Relaxed surfaces of Ba6Ti4O15 (P4/nmm)

Miller indices refer to the conventional cell with roughly a = 5.6 Å, c = 22.4 Å. A slab's termination, or an adsorbate's site, needn't be the most stable one. Unless it was free, the lattice is the bulk crystal's, which may come from another functional.

A (210) slab (60 Ba, 150 O and 40 Ti atoms), relaxed in r2SCAN+rVV10+U with the first 117 atoms held:
250
Lattice="12.5468 0 0 0 22.4321 0 0 0 29.6011" pbc="T T F"
O 5.646 0.047 12.291
Ba 11.919 0 12.291
Ti 5.646 1.949 12.291
Ba 11.919 4.006 12.291
O 5.646 4.077 12.291
Ti 5.646 6.02 12.291
Ba 11.919 7.938 12.291
O 5.646 8.114 12.291
O 11.919 10.484 12.291
Ba 5.646 10.902 12.291
O 11.919 11.948 12.291
O 5.646 14.443 12.291
Ba 11.919 14.495 12.291
Ti 5.646 16.304 12.291
Ba 11.919 18.426 12.291
O 5.646 18.458 12.291
Ti 5.646 20.349 12.291
O 1.255 2.013 12.918
O 7.528 2.013 12.919
O 1.255 6.048 12.918
O 7.529 6.048 12.919
O 1.254 16.384 12.919
O 7.527 16.384 12.918
O 1.255 20.419 12.919
O 7.528 20.419 12.918
Ba 3.137 0 13.546
Ti 9.41 2.083 13.546
Ba 3.137 4.006 13.546
O 9.41 3.974 13.546
Ti 9.41 6.128 13.546
Ba 3.137 7.938 13.546
O 9.41 7.989 13.546
O 3.137 10.484 13.546
Ba 9.41 11.53 13.546
O 3.137 11.948 13.546
O 9.41 14.318 13.546
Ba 3.137 14.495 13.546
Ti 9.41 16.412 13.546
Ba 3.137 18.426 13.546
O 9.41 18.355 13.546
Ti 9.41 20.483 13.546
O 9.41 22.385 13.546
O 5.019 2.013 14.173
O 11.292 2.013 14.173
O 5.018 6.048 14.174
O 11.291 6.048 14.173
O 5.019 16.384 14.172
O 11.293 16.384 14.173
O 5.019 20.419 14.173
O 11.292 20.419 14.173
O 0.627 0.047 14.8
Ba 6.901 0 14.8
Ti 0.627 1.949 14.8
Ba 6.901 4.006 14.8
O 0.627 4.077 14.8
Ti 0.627 6.02 14.8
Ba 6.901 7.938 14.8
O 0.627 8.114 14.8
O 6.901 10.484 14.8
Ba 0.627 10.902 14.8
O 6.901 11.948 14.8
O 0.627 14.443 14.8
Ba 6.901 14.495 14.8
Ti 0.627 16.304 14.8
Ba 6.901 18.426 14.8
O 0.627 18.458 14.8
Ti 0.627 20.349 14.8
O 2.51 2.013 15.428
O 8.783 2.013 15.428
O 2.51 6.048 15.428
O 8.783 6.048 15.427
O 2.509 16.384 15.428
O 8.782 16.384 15.429
O 2.509 20.419 15.428
O 8.783 20.419 15.428
Ba 10.665 0 16.055
Ti 4.391 2.083 16.055
O 4.391 3.974 16.055
Ba 10.665 4.006 16.055
Ti 4.391 6.128 16.055
Ba 10.665 7.938 16.055
O 4.391 7.989 16.055
O 10.665 10.484 16.055
Ba 4.391 11.53 16.055
O 10.665 11.948 16.055
O 4.391 14.318 16.055
Ba 10.665 14.495 16.055
Ti 4.391 16.412 16.055
O 4.391 18.355 16.055
Ba 10.665 18.426 16.055
Ti 4.391 20.483 16.055
O 4.391 22.385 16.055
O 0 2.013 16.683
O 6.273 2.013 16.682
O 0 6.048 16.683
O 6.273 6.048 16.682
O 0 16.384 16.682
O 6.274 16.384 16.683
O 0 20.419 16.682
O 6.274 20.419 16.683
Ba 1.882 0 17.31
O 8.155 0.047 17.31
Ti 8.155 1.949 17.31
Ba 1.882 4.006 17.31
O 8.155 4.077 17.31
Ti 8.155 6.02 17.31
Ba 1.882 7.938 17.31
O 8.155 8.114 17.31
O 1.882 10.484 17.31
Ba 8.155 10.902 17.31
O 1.882 11.948 17.31
O 8.155 14.443 17.31
Ba 1.882 14.495 17.31
Ti 8.155 16.304 17.31
Ba 1.882 18.426 17.31
O 8.155 18.458 17.31
Ti 8.155 20.349 17.31
O 11.6 16.179 7.949
O 11.665 20.301 7.974
Ba 0.596 18.194 8.416
Ba 1.015 3.993 8.55
Ba 0.579 22.204 8.506
Ba 0.592 14.378 8.581
Ba 0.555 8.062 8.707
O 10.461 0.812 8.944
O 0.436 11.855 8.9
O 10.43 7.326 8.963
O 0.24 10.414 9.039
O 2.452 6.071 9.108
O 2.546 2.171 9.15
O 10.444 4.053 9.228
O 8.916 16.241 9.202
O 2.613 16.288 9.179
O 9.016 20.404 9.236
O 2.499 20.516 9.165
Ti 10.636 16.198 9.502
Ti 10.714 20.064 9.508
Ti 10.706 5.834 9.836
O 10.847 18.253 9.774
Ba 4.411 22.299 9.834
Ti 10.763 2.223 9.851
Ba 4.474 3.943 9.851
Ba 4.361 7.961 9.895
Ba 10.597 11.679 9.93
O 10.819 14.202 9.871
Ba 4.433 14.443 9.93
Ba 4.412 18.353 9.868
O 4.236 10.399 10.111
O 12.545 2.176 10.214
O 12.465 5.943 10.23
O 4.335 11.858 10.212
O 0.128 16.297 10.43
O 0.008 20.613 10.446
O 6.199 2.104 10.464
O 6.238 6.1 10.453
O 6.1 16.39 10.465
O 6.107 20.465 10.476
Ba 8.185 18.331 10.822
Ba 8.165 22.172 10.849
O 1.777 7.971 10.942
Ti 1.898 16.244 10.939
O 1.881 18.451 10.924
Ti 1.867 20.3 10.933
O 1.884 0.144 10.957
Ti 1.985 1.946 10.999
O 1.852 4.108 10.972
Ti 1.971 6.033 11.016
O 1.988 14.3 11.01
Ba 8.18 14.585 10.996
Ba 7.973 3.946 11.086
Ba 8.075 7.99 11.092
Ba 1.897 11.368 11.053
O 8.337 10.465 11.268
O 8.172 11.927 11.273
O 9.975 2.079 11.511
O 9.938 6.009 11.498
O 3.749 2.086 11.644
O 3.748 6.053 11.62
O 3.739 16.416 11.726
O 3.707 20.478 11.673
O 10.064 20.46 11.736
O 10.035 16.336 11.751
O 3.797 1.949 17.948
O 9.931 2.013 17.931
O 3.788 6.004 17.939
O 9.942 6.064 17.931
O 3.792 16.408 17.945
O 3.772 20.382 17.955
O 9.954 16.46 18.059
O 9.995 20.356 18.092
O 5.536 11.505 18.166
Ba 5.686 4.065 18.487
O 11.881 8.154 18.458
Ba 11.848 10.683 18.485
Ti 12.077 16.463 18.49
Ba 5.59 18.4 18.479
Ti 12.051 20.494 18.47
Ba 5.655 0.003 18.624
O 11.929 4.055 18.57
Ba 5.548 8.113 18.588
Ba 5.598 14.305 18.561
O 11.847 22.242 18.665
Ti 11.975 2.201 18.815
Ti 12.067 6.126 18.8
O 11.809 18.371 18.784
O 11.758 14.721 18.877
O 1.324 2.011 19.219
O 7.389 2.019 19.227
O 7.405 6.12 19.163
O 7.479 16.407 19.22
O 1.307 16.477 19.15
O 7.458 20.306 19.238
O 1.259 20.359 19.185
O 1.388 6.169 19.277
O 3.336 8.967 19.32
O 6.131 11.572 19.49
O 9.517 11.833 19.526
O 9.425 10.372 19.617
Ti 3.153 1.831 19.706
Ti 3.202 5.753 19.728
Ba 3.235 11.123 19.653
O 3.158 14.526 19.684
Ti 3.151 16.313 19.686
Ba 9.413 18.446 19.736
Ti 3.149 20.331 19.705
O 3.097 22.393 19.745
O 3.206 3.974 19.787
Ba 9.36 14.345 19.754
O 3.177 18.472 19.817
Ba 9.491 7.802 19.864
Ba 9.318 0.269 20.17
Ba 9.568 4.131 20.214
O 11.152 2.051 20.344
O 11.276 6.104 20.339
O 4.735 6.303 20.536
O 4.966 16.326 20.5
O 4.927 20.459 20.536
O 4.865 1.851 20.583
Ti 6.855 6.244 20.941
O 6.879 8.28 20.867
Ti 6.736 16.486 20.934
Ti 6.66 2.438 20.951
O 6.674 4.255 20.99
Ti 6.72 20.101 20.975
Ba 7.41 10.474 21.337
O 7.168 18.269 21.32
O 7.586 15.107 21.581
O 8.388 6.205 21.719
O 7.712 21.172 21.812
O 7.946 1.778 21.862

A (111) slab (36 Ba, 90 O and 24 Ti atoms), relaxed in r2SCAN+rVV10+U with the first 54 atoms held:
150
Lattice="7.9353 0 0 3.9676 22.7802 0 0 0 27.6304" pbc="T T F"
Ba 3.968 9.699 11.807
Ba 7.935 10.317 11.916
Ba 5.951 21.398 11.862
Ba 9.919 21.398 11.862
O 3.968 0.6 12.213
O 7.935 0.6 12.212
O 7.935 13.062 12.402
O 3.968 13.185 12.424
Ba 1.984 2.563 12.559
Ba 5.951 2.563 12.559
Ti 3.968 15.018 12.748
O 5.951 15.097 12.762
Ti 7.935 15.124 12.767
O 9.92 15.097 12.762
O 3.968 4.573 12.916
O 7.935 4.573 12.914
O 7.935 17.038 13.105
O 3.968 17.14 13.123
Ba 1.984 6.434 13.244
Ba 5.951 6.434 13.244
Ti 3.968 19.001 13.452
O 5.951 19.07 13.465
Ti 7.935 19.134 13.476
O 9.919 19.07 13.465
O 1.984 8.942 13.688
O 5.951 8.942 13.688
O 7.935 21.006 13.807
O 3.968 21.099 13.823
O 1.984 10.383 13.943
O 5.951 10.383 13.943
Ti 7.935 0.191 14.155
O 1.984 0.255 14.166
Ti 3.968 0.324 14.178
O 5.951 0.255 14.166
Ba 5.951 12.891 14.386
Ba 9.919 12.891 14.386
O 3.968 2.185 14.507
O 7.935 2.287 14.525
O 3.968 14.752 14.715
O 7.935 14.752 14.716
O 1.985 4.228 14.869
O 5.951 4.228 14.869
Ti 7.935 4.201 14.864
Ti 3.968 4.307 14.883
Ba 5.951 16.762 15.071
Ba 9.919 16.762 15.071
O 3.968 6.14 15.207
O 7.935 6.263 15.228
O 3.968 18.725 15.418
O 7.935 18.725 15.418
Ba 7.935 9.008 15.714
Ba 3.968 9.626 15.823
Ba 5.951 20.707 15.769
Ba 9.919 20.707 15.769
Ba 5.967 22.201 8.03
O 8.063 1.37 8.343
Ba 7.943 11.284 8.341
O 3.857 1.38 8.351
Ba 5.98 3.104 8.649
O 4.008 14.085 8.55
Ba 1.975 3.226 8.733
O 7.962 13.804 8.653
O 6.067 15.866 8.827
O 9.923 15.875 8.834
Ti 3.883 15.785 8.923
O 3.977 5.338 9.034
O 7.926 5.259 8.994
Ti 7.893 15.683 8.962
O 4.012 17.919 9.15
O 7.972 17.854 9.21
O 6.046 19.89 9.306
Ba 1.966 7.089 9.49
Ba 5.974 7.081 9.469
O 9.946 19.807 9.529
Ti 7.924 19.618 9.634
Ti 3.867 19.676 9.64
O 1.692 9.64 9.789
O 6.268 9.641 9.777
O 4.048 21.727 9.773
O 7.926 21.747 9.787
Ti 4.029 0.809 10.088
Ti 7.917 0.859 10.102
O 6.099 11.055 10.137
O 9.783 11.054 10.147
O 5.961 1.004 10.244
O 1.992 0.926 10.252
Ba 5.871 13.573 10.432
Ba 9.976 13.566 10.452
O 3.986 3.008 10.562
O 7.933 2.963 10.568
O 3.966 15.538 10.799
O 7.942 15.47 10.791
Ti 3.982 4.826 10.856
O 2.005 4.926 10.937
O 5.937 4.931 10.943
Ti 7.927 4.897 10.877
Ba 5.942 17.442 11.098
Ba 9.902 17.43 11.131
O 7.937 6.838 11.234
O 3.972 7.158 11.25
O 3.993 19.439 11.465
O 7.906 19.417 11.467
O 3.996 22.689 16.163
O 7.91 22.667 16.166
O 3.964 12.167 16.38
O 7.933 12.487 16.397
Ba 1.993 1.883 16.532
Ba 5.969 1.895 16.5
O 5.93 14.399 16.693
O 9.934 14.394 16.687
O 3.97 3.787 16.832
O 7.929 3.855 16.839
Ti 7.944 14.428 16.754
Ti 3.953 14.499 16.774
O 3.95 16.317 17.069
O 7.938 16.362 17.062
Ba 2.064 5.752 17.199
Ba 5.895 5.759 17.178
O 9.91 18.321 17.387
O 5.943 18.399 17.378
O 1.836 8.27 17.493
O 6.087 8.271 17.484
Ti 3.906 18.516 17.542
Ti 7.953 18.466 17.528
O 6.244 9.685 17.842
O 3.977 20.358 17.843
O 9.603 9.684 17.853
O 7.855 20.378 17.857
Ti 8.036 22.429 17.99
Ti 3.979 22.487 17.996
Ba 5.969 12.236 18.141
O 9.892 22.299 18.101
Ba 9.897 12.244 18.161
O 5.857 22.215 18.324
O 7.899 1.471 18.421
O 3.924 1.407 18.481
O 3.958 13.987 18.597
O 7.945 14.066 18.636
Ti 4.052 3.54 18.707
Ti 7.978 3.642 18.669
O 1.869 3.459 18.804
O 5.948 3.45 18.796
Ba 5.96 16.099 18.897
O 7.909 5.521 18.978
Ba 9.89 16.221 18.981
O 3.927 5.24 19.08
Ba 7.928 8.041 19.29
O 4.078 17.945 19.279
O 7.808 17.955 19.288
Ba 5.936 19.904 19.601

A (112) slab (36 Ba, 90 O and 24 Ti atoms), relaxed in r2SCAN+rVV10+U with the first 60 atoms held:
150
Lattice="7.9353 0 0 0 23.7942 0 0 0 27.0215" pbc="T T F"
Ti 0 14.709 11.467
O 1.983 14.785 11.494
Ti 3.968 14.81 11.503
O 5.952 14.785 11.494
Ba 1.984 21.148 11.64
Ba 5.951 21.148 11.64
O 1.983 3.717 11.787
Ti 3.968 3.691 11.778
O 5.952 3.717 11.787
Ti 0 3.792 11.814
O 1.984 9.941 11.885
O 5.951 9.941 11.885
O 3.968 16.642 12.151
O 0 16.74 12.186
O 0 23.046 12.312
O 3.968 23.045 12.312
O 0 5.547 12.435
O 3.968 5.665 12.476
Ba 1.984 12.342 12.734
Ba 5.951 12.342 12.734
Ti 0 18.522 12.816
O 1.984 18.589 12.839
O 5.952 18.589 12.839
Ti 3.968 18.649 12.861
Ba 1.984 1.131 12.977
Ba 5.951 1.131 12.977
Ba 3.968 8.293 13.406
O 0 14.123 13.363
O 3.968 14.123 13.365
O 3.968 20.442 13.495
O 0 20.531 13.527
Ba 0 8.885 13.615
O 0 3.055 13.657
O 3.968 3.055 13.658
Ba 1.984 16.048 14.045
Ba 5.951 16.048 14.045
Ti 0 22.324 14.161
O 1.984 22.384 14.182
O 5.951 22.384 14.182
Ti 3.968 22.45 14.206
Ba 1.984 4.837 14.288
Ba 5.951 4.837 14.288
O 0 11.513 14.545
O 3.968 11.631 14.587
O 0 17.927 14.709
O 3.968 17.927 14.71
O 3.968 0.438 14.836
O 0 0.536 14.871
O 1.984 7.238 15.137
O 5.951 7.238 15.137
Ti 3.968 13.386 15.208
Ti 0 13.487 15.243
O 1.985 13.462 15.234
O 5.951 13.462 15.234
Ba 1.984 19.825 15.381
Ba 5.951 19.825 15.381
Ti 0 2.368 15.519
O 1.985 2.394 15.528
O 5.951 2.394 15.528
Ti 3.968 2.469 15.554
O 1.988 5.129 7.845
O 5.949 5.129 7.824
Ba 1.963 22.658 7.96
Ti 3.971 5.437 8.23
Ti 7.928 5.442 8.217
O 0.029 18.341 8.42
O 3.941 18.328 8.401
O 0.129 0.702 8.623
O 3.839 0.713 8.64
O 1.98 11.118 8.835
O 5.954 11.115 8.834
O 3.97 7.011 8.916
O 7.931 7.021 8.886
O 1.984 20.189 8.944
Ba 1.999 13.52 9.095
Ba 5.937 13.514 9.096
O 5.95 20.057 9.116
Ba 5.963 2.354 9.155
Ti 4.005 19.864 9.203
Ti 7.89 19.884 9.216
Ba 1.968 2.469 9.276
O 0.057 21.924 9.649
O 3.915 21.912 9.634
O 3.98 4.435 9.75
O 7.922 4.448 9.739
Ba 0 9.978 9.727
O 3.97 15.291 9.655
O 7.933 15.306 9.677
Ba 3.967 10.042 9.776
Ba 5.951 17.235 10.035
Ba 1.982 17.259 10.032
Ti 4.006 23.666 10.265
Ti 7.901 23.718 10.289
O 5.946 0.009 10.44
O 1.99 23.738 10.449
Ba 5.954 6.249 10.712
Ba 1.979 6.259 10.707
O 0 12.898 10.898
O 3.967 12.888 10.87
O 7.927 1.939 11.045
O 0.026 19.306 10.968
O 3.938 19.273 10.951
O 3.975 1.975 11.067
O 1.922 8.527 11.574
O 6.015 8.527 11.575
O 2.046 8.651 15.448
O 5.888 8.651 15.447
O 3.976 15.239 15.977
O 7.928 15.203 15.955
O 3.968 4.28 16.124
O 0.03 21.699 16.071
O 3.941 21.667 16.053
O 0 4.29 16.151
Ba 1.989 10.919 16.315
Ba 5.948 10.929 16.309
O 1.978 17.235 16.572
O 5.957 17.169 16.582
Ti 4.002 17.254 16.732
Ti 7.896 17.307 16.757
Ba 1.985 23.713 16.99
Ba 5.952 23.738 16.987
Ba 0.001 7.136 17.245
O 3.97 1.872 17.344
Ba 3.968 7.2 17.294
O 3.981 12.73 17.283
O 7.923 12.743 17.272
O 7.933 1.887 17.366
O 3.911 19.048 17.372
O 0.052 19.061 17.387
Ba 2 14.709 17.745
Ti 4.013 21.088 17.806
Ti 7.898 21.109 17.819
Ba 1.969 3.658 17.927
Ba 5.966 3.665 17.926
Ba 5.94 14.825 17.866
O 5.953 20.916 17.905
O 3.972 10.157 18.136
O 7.933 10.168 18.105
O 1.983 20.783 18.078
O 1.987 6.06 18.187
O 5.949 6.064 18.188
O 0.128 16.465 18.382
O 3.839 16.477 18.399
O 0.027 22.645 18.621
O 3.938 22.632 18.602
Ti 3.974 11.736 18.804
Ti 7.932 11.742 18.791
Ba 2.004 18.315 19.061
O 1.98 12.049 19.177
O 5.954 12.049 19.197

A (110) slab (36 Ba, 90 O and 24 Ti atoms), relaxed in r2SCAN+rVV10+U with the first 50 atoms held:
150
Lattice="7.9353 0 0 0 22.4321 0 0 0 25.72" pbc="T T F"
Ba 1.984 0 11.868
Ba 5.951 0 11.868
O 0 2.013 11.869
O 3.968 2.013 11.868
Ba 1.984 4.006 11.868
Ba 5.951 4.006 11.868
O 0 6.048 11.869
O 3.968 6.048 11.868
Ba 1.984 7.938 11.868
Ba 5.951 7.938 11.868
O 1.984 10.484 11.868
O 5.951 10.484 11.868
O 1.984 11.948 11.868
O 5.951 11.948 11.868
Ba 1.984 14.495 11.868
Ba 5.951 14.495 11.868
O 0 16.384 11.868
O 3.968 16.384 11.869
Ba 1.984 18.426 11.868
Ba 5.951 18.426 11.868
O 0 20.419 11.868
O 3.968 20.419 11.869
O 3.968 0.047 13.852
Ti 3.968 1.949 13.852
O 1.984 2.013 13.852
O 5.952 2.013 13.852
Ti 0 2.083 13.852
O 0 3.974 13.852
O 3.968 4.077 13.852
O 1.983 6.048 13.852
Ti 3.968 6.02 13.852
O 5.952 6.048 13.852
Ti 0 6.128 13.852
O 0 7.989 13.852
O 3.968 8.114 13.852
Ba 3.968 10.902 13.852
Ba 0 11.53 13.852
O 0 14.318 13.852
O 3.968 14.443 13.852
Ti 3.968 16.304 13.852
Ti 0 16.412 13.852
O 1.985 16.384 13.852
O 5.951 16.384 13.852
O 0 18.355 13.852
O 3.968 18.458 13.852
Ti 3.968 20.349 13.852
O 1.984 20.419 13.852
O 5.951 20.419 13.852
Ti 0 20.483 13.852
O 0 22.385 13.852
O 0 2.006 7.906
O 3.968 2.007 7.906
O 0 6.05 7.894
O 3.968 6.05 7.894
O 0 16.382 7.894
O 3.968 16.383 7.894
O 0 20.425 7.906
O 3.968 20.426 7.906
Ba 1.984 0 7.957
Ba 5.951 0 7.957
Ba 1.984 3.999 7.96
Ba 5.951 3.999 7.96
Ba 1.987 7.984 8.039
Ba 5.948 7.984 8.039
Ba 1.981 14.448 8.039
Ba 5.955 14.448 8.039
Ba 1.983 18.433 7.96
Ba 5.952 18.433 7.96
O 1.989 10.483 8.27
O 5.946 10.483 8.27
O 1.978 11.949 8.27
O 5.957 11.949 8.27
O 0 -0.001 9.826
O 3.968 0.001 9.826
Ti 0 2.014 9.81
O 1.984 2.004 9.831
Ti 3.968 2.012 9.811
O 5.952 2.004 9.831
O 0 4.003 9.816
O 3.968 4.004 9.817
O 1.983 6.01 9.844
O 5.952 6.01 9.844
Ti 0 6.06 9.811
Ti 3.968 6.059 9.814
O 0 8.005 9.802
O 3.968 8 9.807
O 0 14.432 9.807
O 3.968 14.427 9.802
Ti 0 16.373 9.814
O 1.984 16.422 9.844
Ti 3.968 16.372 9.811
O 5.951 16.422 9.844
O 0 18.428 9.817
O 3.968 18.429 9.816
Ti 0 20.42 9.811
O 1.984 20.428 9.831
Ti 3.968 20.418 9.81
O 5.951 20.428 9.831
Ba 0 11.191 9.879
Ba 3.968 11.241 9.879
O 0 5.99 15.843
O 1.984 10.483 15.812
O 5.952 10.483 15.812
O 1.984 11.95 15.812
O 5.951 11.95 15.812
O 3.968 16.442 15.843
Ba 1.984 0 15.928
Ba 5.951 0 15.928
O 0 1.992 15.868
O 3.968 2.012 15.872
Ba 1.989 3.994 15.922
Ba 5.946 3.994 15.922
O 3.968 5.989 15.864
Ba 2.011 7.916 15.912
Ba 5.924 7.916 15.912
Ba 1.956 14.516 15.912
Ba 5.979 14.516 15.912
O 0 16.443 15.864
Ba 1.978 18.439 15.922
Ba 5.957 18.439 15.922
O 0 20.42 15.872
O 3.968 20.44 15.868
O 0 8.234 17.599
Ba 0 10.51 17.645
Ba 3.968 11.922 17.645
O 3.968 14.198 17.599
Ti 0 1.882 17.739
Ti 3.968 2.109 17.746
Ti 0 5.898 17.715
Ti 3.968 16.534 17.715
Ti 0 20.323 17.746
Ti 3.968 20.55 17.739
O 0 4.091 17.83
Ti 3.968 6.106 17.752
O 3.968 7.868 17.789
O 0 14.564 17.789
Ti 0 16.326 17.752
O 3.968 18.341 17.83
O 0 0.072 17.853
O 1.98 2.001 17.852
O 5.956 2.001 17.852
O 3.968 3.916 17.871
O 1.96 6.025 17.853
O 5.976 6.025 17.853
O 2.008 16.407 17.853
O 5.927 16.407 17.853
O 0 18.516 17.871
O 1.988 20.431 17.852
O 5.947 20.431 17.852
O 3.968 22.36 17.853

A (101) slab (48 Ba, 120 O and 32 Ti atoms), relaxed in r2SCAN+rVV10+U with the first 74 atoms held:
200
Lattice="11.2222 0 0 0 23.1232 0 0 0 26.7571" pbc="T T F"
O 1.403 12.309 11.582
O 7.014 12.309 11.582
Ba 4.208 12.359 11.595
Ba 9.819 12.359 11.595
O 0 18.447 11.672
O 2.805 18.447 11.672
O 5.611 18.447 11.672
O 8.416 18.447 11.672
Ba 1.403 1.504 11.771
O 4.208 1.472 11.764
Ba 7.014 1.504 11.771
O 9.819 1.472 11.764
Ti 1.403 14.115 12.034
Ti 7.014 14.115 12.034
Ti 4.208 3.562 12.286
Ti 9.819 3.562 12.286
Ba 4.208 16.173 12.549
Ba 9.819 16.173 12.549
O 1.403 16.205 12.557
O 7.014 16.205 12.557
O 0 22.353 12.648
O 2.806 22.353 12.648
O 5.611 22.353 12.648
O 8.417 22.353 12.648
Ba 1.403 5.318 12.725
Ba 7.014 5.318 12.725
O 4.208 5.368 12.738
O 9.819 5.368 12.738
Ti 1.403 18.039 13.015
Ti 7.014 18.039 13.015
O 1.403 7.788 13.343
O 7.014 7.788 13.343
O 0.001 13.852 13.414
O 2.805 13.852 13.414
O 5.612 13.852 13.414
O 8.416 13.852 13.414
O 1.403 20.106 13.532
Ba 4.208 20.06 13.521
O 7.014 20.106 13.532
Ba 9.819 20.06 13.521
O -0.001 3.144 13.627
O 2.806 3.144 13.627
O 5.61 3.144 13.627
O 8.417 3.144 13.627
Ba 4.208 8.803 13.597
Ba 9.819 8.803 13.597
O 1.403 9.208 13.699
O 7.014 9.208 13.699
Ti 1.403 21.95 13.994
Ti 7.014 21.95 13.994
O 4.208 11.507 14.274
O 9.819 11.507 14.274
Ba 1.403 11.679 14.317
Ba 7.014 11.679 14.317
O 0 17.767 14.393
O 2.805 17.767 14.393
O 5.611 17.767 14.393
O 8.416 17.767 14.393
Ba 4.208 0.823 14.493
Ba 9.819 0.823 14.493
O 1.403 0.892 14.51
O 7.014 0.892 14.51
Ti 4.208 13.538 14.782
Ti 9.819 13.538 14.782
Ti 1.403 2.777 14.982
Ti 7.014 2.777 14.982
O 4.208 15.423 15.253
O 9.819 15.423 15.253
Ba 1.403 15.492 15.27
Ba 7.014 15.492 15.27
O 0 21.672 15.37
O 2.806 21.672 15.37
O 5.611 21.672 15.37
O 8.417 21.672 15.37
O 1.748 22.572 7.342
O 7.125 22.494 7.374
Ba 4.132 21.335 7.956
Ba 9.686 21.262 8.034
O 7.52 9.107 8.175
O 1.656 9.186 8.18
O 8.288 15.113 8.172
Ba 4.101 10.154 8.316
O 2.809 4.618 8.381
O 5.606 4.612 8.378
O 8.42 4.597 8.382
O 11.22 4.598 8.383
Ba 9.863 10.117 8.36
O 7.183 10.492 8.565
O 1.506 10.584 8.625
O 4.212 12.947 8.666
O 4.146 16.189 8.697
Ti 1.438 0.369 8.799
Ti 7.006 0.358 8.812
Ba 7.122 12.951 8.776
O 1.421 2.177 8.931
O 7.008 2.171 8.914
Ba 9.821 2.542 8.916
Ba 4.208 2.57 8.858
Ba 1.278 12.982 8.947
O 9.92 12.969 8.896
O 8.473 19.247 9.014
O 11.154 19.244 9.021
O 5.524 19.295 9.044
O 2.862 19.276 9.076
Ti 1.403 4.406 9.409
Ti 7.014 4.4 9.405
Ti 9.555 14.933 9.38
Ba 6.973 17.188 9.422
Ti 4.232 14.645 9.458
Ba 1.44 17.181 9.638
O 9.896 16.747 9.748
O 11.147 22.937 9.74
O 5.522 22.951 9.8
Ba 4.208 6.012 9.9
Ba 9.814 6.011 9.89
O 2.834 22.967 9.895
O 8.443 22.967 9.858
Ti 9.823 18.826 10.148
O 1.405 6.203 10.32
O 7.01 6.193 10.319
Ti 4.215 19.126 10.262
O 4.237 8.552 10.536
O 9.873 8.508 10.643
Ba 7.034 8.724 10.65
O 5.687 14.589 10.607
Ba 1.412 8.723 10.709
O 0.132 14.558 10.658
O 2.829 14.565 10.65
O 8.43 14.515 10.787
Ba 1.342 20.707 10.778
Ba 7.052 20.685 10.793
O 9.812 20.797 10.833
O 4.204 20.834 10.883
O 2.828 3.748 11.022
O 5.588 3.743 11.021
O 8.431 3.752 11.024
O 11.203 3.755 11.022
O 9.857 9.922 11.033
O 4.218 9.951 10.975
Ti 9.813 22.709 11.318
Ti 4.204 22.787 11.339
Ba 4.181 4.771 15.271
Ba 9.826 4.754 15.27
Ti 9.828 17.543 15.648
O 1.385 4.704 15.735
Ti 4.198 17.513 15.658
O 6.981 4.809 15.757
O 4.185 7.221 15.816
O 9.812 7.18 15.79
Ba 6.991 7.774 15.958
Ba 1.396 8.017 16.032
O 0.054 13.217 16.101
O 2.85 13.171 16.114
O 5.649 13.253 16.142
O 4.273 8.62 16.235
O 9.683 8.561 16.232
O 4.228 19.219 16.202
O 9.818 19.247 16.182
Ba 1.406 19.528 16.203
O 8.497 13.227 16.307
Ba 7.016 19.48 16.296
O 5.641 2.474 16.448
O 0.028 2.449 16.457
O 8.338 2.507 16.54
O 2.729 2.477 16.55
O 1.329 10.563 16.834
O 7.026 10.95 16.985
Ba 9.697 10.917 16.968
Ti 4.215 21.147 17.006
Ti 9.823 21.154 17.006
Ba 4.194 10.962 17.216
O 0.026 17.035 17.201
O 2.819 17.012 17.213
O 5.654 16.93 17.298
O 8.437 17.057 17.269
Ti 6.842 12.733 17.441
Ba 1.408 22.855 17.372
Ba 7.017 22.866 17.357
O 4.211 0.189 17.535
O 9.831 0.191 17.538
Ti 4.219 1.991 17.501
Ti 9.825 1.992 17.501
Ti 1.252 12.283 17.57
Ba 10.044 14.688 17.998
O 0.008 20.81 17.996
O 2.806 20.81 17.996
O 5.611 20.86 18.011
O 8.424 20.863 18.009
Ba 1.304 3.932 18.135
Ba 6.911 3.944 18.141
Ba 3.963 14.529 18.163
Ti 7.074 16.594 18.263
Ti 1.422 17.087 18.304
O 7.24 14.85 18.357
O 10.997 12.362 18.588
O 2.634 12.43 18.658
O 4.413 3.165 18.835
O 10.026 3.162 18.836
O 5.726 12.621 18.772
O 1.395 15.566 19.067
